Computed properties of LiCdHgGaTe4 (I-4)

This crystal was derived from CuHg2GaTe4 (I-42m; itself a constructed crystal) by replacing Cu by Li, then replacing 50% of the Hg by Cd in an ordered pattern.

Structure relaxed by PBEsol in the program GPAW. Relaxed separately: the hybrid HSE06 (VASP), the machine-learned potential PET-MAD-S 1.6 and r2SCAN (VASP).

Computing times, on virtual CPUs of a shared AMD EPYC server
Method | k-points | One run
PBEsol (GPAW) | 6×6×6 | 4.4 min on 2 CPUs
r2SCAN (VASP) | 6×6×6 | not given
TASK (GPAW) | 6×6×6 | 13 min on 8 CPUs
HSE06 (VASP) | 3×3×3 | not given
PET-MAD-S 1.6 | n/a | under 1 s on 1 CPU
One run is the wall time to compute the 8-atom cell from scratch, at fixed geometry with those k-points, plus any analysis of its bands, orbitals and charges, which differs between methods. Semilocal runs correct the energies, forces and stresses of HSE06 (VASP) for a coarse k-mesh, and a single run's time leaves them out.

Spin-orbit coupling is left out of the properties listed below, though the crystal holds Hg and Te. The HSE06 k-mesh is coarse, which can put its gap about 0.05 eV off.

The crystal is tetragonal (I-4). Its primitive cell in fractional coordinates:
a, b, c = 7.662, 7.662, 7.662 Å; α, β, γ = 130.48°, 130.48°, 72.64°
Li 0 0 0
Ga 0.5 0.5 0
Te 0.86 0.3752 0.0023
Te 0.6248 0.6271 0.4848
Te 0.3729 0.8577 0.9977
Te 0.1423 0.14 0.5152
Cd 0.25 0.75 0.5
Hg 0.75 0.25 0.5

Li has 4 Te at 2.74 Å; Cd has 4 Te at 2.80 Å; Ga has 4 Te at 2.63 Å.

Property | Method and value
Band gap (eV) | PBEsol gives 0.91, HSE06 gives 1.63, r2SCAN gives 1.26
Formation energy (eV/atom) | PBEsol gives −0.427, HSE06 gives −0.589, PET-MAD-S 1.6 gives −0.584, r2SCAN gives −0.563
Volume per atom (Å³) | PBEsol gives 31.79, HSE06 gives 32.66, PET-MAD-S 1.6 gives 32.59, r2SCAN gives 32.71
Bulk modulus (GPa) | PBEsol gives 35, PET-MAD-S 1.6 gives 33
Harmonic-mean electron mass (m_e) | HSE06 gives 0.128, r2SCAN gives 0.124
Harmonic-mean hole mass (m_e) | HSE06 gives 0.27, r2SCAN gives 0.27

In PBEsol the gap is direct; the valence edge is mainly Te p. The hybrid DD-r2SCANH in the program VASP has no result, as it needs a permittivity, and no sound one was reached.

At 0 K, PBEsol finds no imaginary vibration at the zone centre.